Relaxed surfaces of Hf4AlNC2 (P63mc)

Miller indices refer to the conventional cell with roughly a = 3.2 Å, c = 24.9 Å. A slab's termination, or an adsorbate's site, needn't be the most stable one. Unless it was free, the lattice is the bulk crystal's, which may come from another functional.

A (0001) slab (2 Al, 4 C, 8 Hf and 2 N atoms), relaxed in r2SCAN with the first 9 atoms held:
16
Lattice="3.2587 0 0 -1.6293 2.8221 0 0 0 37.4073" pbc="T T F"
Hf 1.629 0.941 12.7
N 0 1.881 14.082
Hf 0 0 15.296
Al 1.629 0.941 17.545
Hf 0 0 19.863
C 0 1.881 21.054
Hf 1.629 0.941 22.467
C 0 0 23.797
Hf 0 1.881 25.062
Hf 0 0 7.512
C 1.629 0.941 8.674
Hf 0 1.881 10.105
C 0 0 11.438
N 1.629 0.941 26.424
Hf 0 0 27.697
Al 0 1.881 29.877

A (10-10) slab (8 Al, 16 C, 32 Hf and 8 N atoms), relaxed in r2SCAN:
64
Lattice="3.2587 0 0 0 24.7251 0 0 0 30.9919" pbc="T T F"
Al 0 18.513 8.088
Hf 1.629 20.922 8.603
Hf 1.629 16.205 8.671
N 0 14.961 9.373
C 0 22.124 9.392
Hf 1.629 13.715 10.443
Al 1.629 18.564 10.454
Hf 1.629 23.435 10.493
C 0 12.363 11.215
C 0 0.079 11.312
Hf 0 16.32 11.292
Hf 0 20.828 11.319
Hf 1.629 11.097 12.198
N 1.629 14.969 12.172
Hf 1.629 1.239 12.336
C 1.629 22.067 12.257
C 0 9.625 13.055
Hf 0 13.674 13.148
N 0 2.704 13.249
Al 0 18.524 13.162
Hf 0 23.381 13.234
Hf 1.629 8.472 13.974
C 1.629 12.354 14.007
Hf 1.629 16.245 14.008
C 1.629 0.026 14.142
Hf 1.629 20.817 14.136
Hf 1.629 3.812 14.169
Hf 0 11.023 14.987
N 0 15.003 15.016
Hf 0 1.255 15.11
Al 0 6.111 15.1
C 0 21.994 15.112
C 1.629 9.632 15.88
Hf 1.629 13.618 15.882
Al 1.629 18.474 15.892
N 1.629 2.64 15.976
Hf 1.629 23.386 16.005
Hf 0 16.174 16.823
Hf 0 8.455 16.855
C 0 12.389 16.85
Hf 0 3.882 16.983
Hf 0 20.835 17.018
C 0 24.717 16.985
N 1.629 15.067 17.743
Hf 1.629 1.311 17.844
Al 1.629 6.161 17.83
Hf 1.629 11.019 17.757
C 1.629 21.988 17.937
C 0 9.705 18.735
Hf 0 13.601 18.656
N 0 2.606 18.82
Hf 0 23.46 18.794
Hf 1.629 3.957 19.7
Hf 1.629 8.465 19.673
C 1.629 12.442 19.68
C 1.629 0.001 19.777
Hf 0 1.352 20.549
Al 0 6.202 20.538
Hf 0 11.072 20.499
N 1.629 2.599 21.619
C 1.629 9.762 21.6
Hf 0 3.842 22.321
Hf 0 8.559 22.389
Al 1.629 6.151 22.904

A (10-11) slab (8 Al, 16 C, 32 Hf and 8 N atoms), relaxed in r2SCAN with the first 42 atoms held:
64
Lattice="3.2587 0 0 1.6293 24.8856 0 0 0 31.0932" pbc="T T F"
Hf 1.629 0.538 11.828
Al 1.629 17.849 11.91
C 3.259 11.671 12.152
Hf 1.629 22.739 12.468
Hf 3.259 15.508 12.59
N 3.259 1.805 12.92
Hf 1.629 10.243 12.936
Hf 3.259 20.045 13.108
N 1.629 14.195 13.387
C 3.259 23.954 13.554
C 3.259 8.732 13.71
Hf 1.629 2.905 13.992
Hf 3.259 12.715 14.165
C 1.629 21.122 14.178
Hf 1.629 7.442 14.51
Hf 3.259 0.218 14.632
Al 3.259 17.529 14.714
C 1.629 11.351 14.956
Al 3.259 5.032 15.182
Hf 3.259 22.419 15.272
Hf 1.629 15.188 15.394
N 1.629 1.485 15.723
Hf 3.259 9.923 15.74
Hf 1.629 19.725 15.912
N 3.259 13.875 16.191
C 1.629 23.634 16.358
C 1.629 8.412 16.514
Hf 3.259 2.585 16.796
Hf 1.629 12.395 16.969
C 3.259 20.802 16.981
Hf 3.259 7.122 17.314
Hf 3.259 24.784 17.436
Al 1.629 17.209 17.518
C 3.259 11.031 17.76
Al 1.629 4.712 17.985
Hf 1.629 22.099 18.076
Hf 3.259 14.868 18.198
N 3.259 1.165 18.527
Hf 1.629 9.603 18.544
N 1.629 13.554 18.995
C 3.259 23.314 19.162
C 3.259 8.092 19.318
Hf 3.259 20.698 7.748
C 1.629 21.855 8.486
Al 3.259 18.071 9.374
Hf 3.259 23.049 9.761
Hf 1.629 15.726 9.954
Hf 1.629 20.354 10.321
N 3.259 14.405 10.532
C 1.629 24.343 10.696
C 3.259 21.515 11.381
Hf 1.629 13.091 11.499
Hf 1.629 2.34 19.575
Hf 3.259 12.047 19.706
Hf 1.629 6.78 20.113
Hf 1.629 24.562 20.097
C 1.629 10.744 20.595
Al 3.259 4.444 20.717
Hf 3.259 9.282 21.236
N 1.629 0.757 21.316
Hf 3.259 1.9 22.174
C 1.629 7.853 22.176
Hf 3.259 6.567 22.82
Al 1.629 4.112 23.054

A (10-12) slab (8 Al, 16 C, 32 Hf and 8 N atoms), relaxed in r2SCAN with the first 40 atoms held:
64
Lattice="3.2587 0 0 0 25.3611 0 0 0 30.4917" pbc="T T F"
Hf 1.629 9.318 11.748
Hf 0 14.589 11.986
Hf 0 24.529 12.326
C 0 7.731 12.351
N 1.629 13.196 12.633
Hf 1.629 21.789 12.665
Hf 1.629 6.36 13.003
Hf 0 19.041 13.003
Hf 0 11.639 13.243
Al 0 3.891 13.404
N 1.629 0.306 13.55
C 1.629 10.196 13.878
C 0 22.876 13.878
C 1.629 19.993 14.185
Al 0 16.362 14.321
Hf 0 8.69 14.499
Hf 0 1.281 14.738
Hf 1.629 13.961 14.738
C 1.629 7.103 15.102
Hf 1.629 23.901 15.077
N 0 12.568 15.385
Hf 0 21.161 15.416
Hf 0 5.732 15.754
Hf 1.629 18.413 15.754
Hf 1.629 11.011 15.994
Al 1.629 3.263 16.155
N 0 25.039 16.302
C 0 9.568 16.63
C 1.629 22.248 16.63
C 0 19.365 16.936
Al 1.629 15.734 17.072
Hf 1.629 8.062 17.251
Hf 1.629 0.653 17.489
Hf 0 13.333 17.489
Hf 0 23.273 17.828
C 0 6.475 17.853
N 1.629 11.94 18.136
Hf 1.629 20.533 18.168
Hf 1.629 5.104 18.505
Hf 0 10.383 18.745
Hf 0 20.279 7.75
C 1.629 21.348 8.607
Al 0 17.487 9.092
Hf 1.629 15.096 9.401
N 0 13.712 9.827
Hf 0 22.394 10.009
Hf 1.629 19.654 10.267
Hf 1.629 12.291 10.63
C 0 10.776 11.088
C 1.629 23.572 11.083
C 0 20.692 11.449
Al 1.629 17.003 11.597
Al 0 2.662 18.887
N 1.629 24.337 19.01
C 1.629 8.985 19.446
C 0 21.57 19.411
Hf 0 7.448 19.903
Hf 0 0.059 20.182
Hf 1.629 22.722 20.446
C 1.629 5.934 20.681
Hf 0 4.583 21.175
Al 1.629 2.155 21.32
N 0 23.714 21.82
Hf 1.629 24.792 22.651
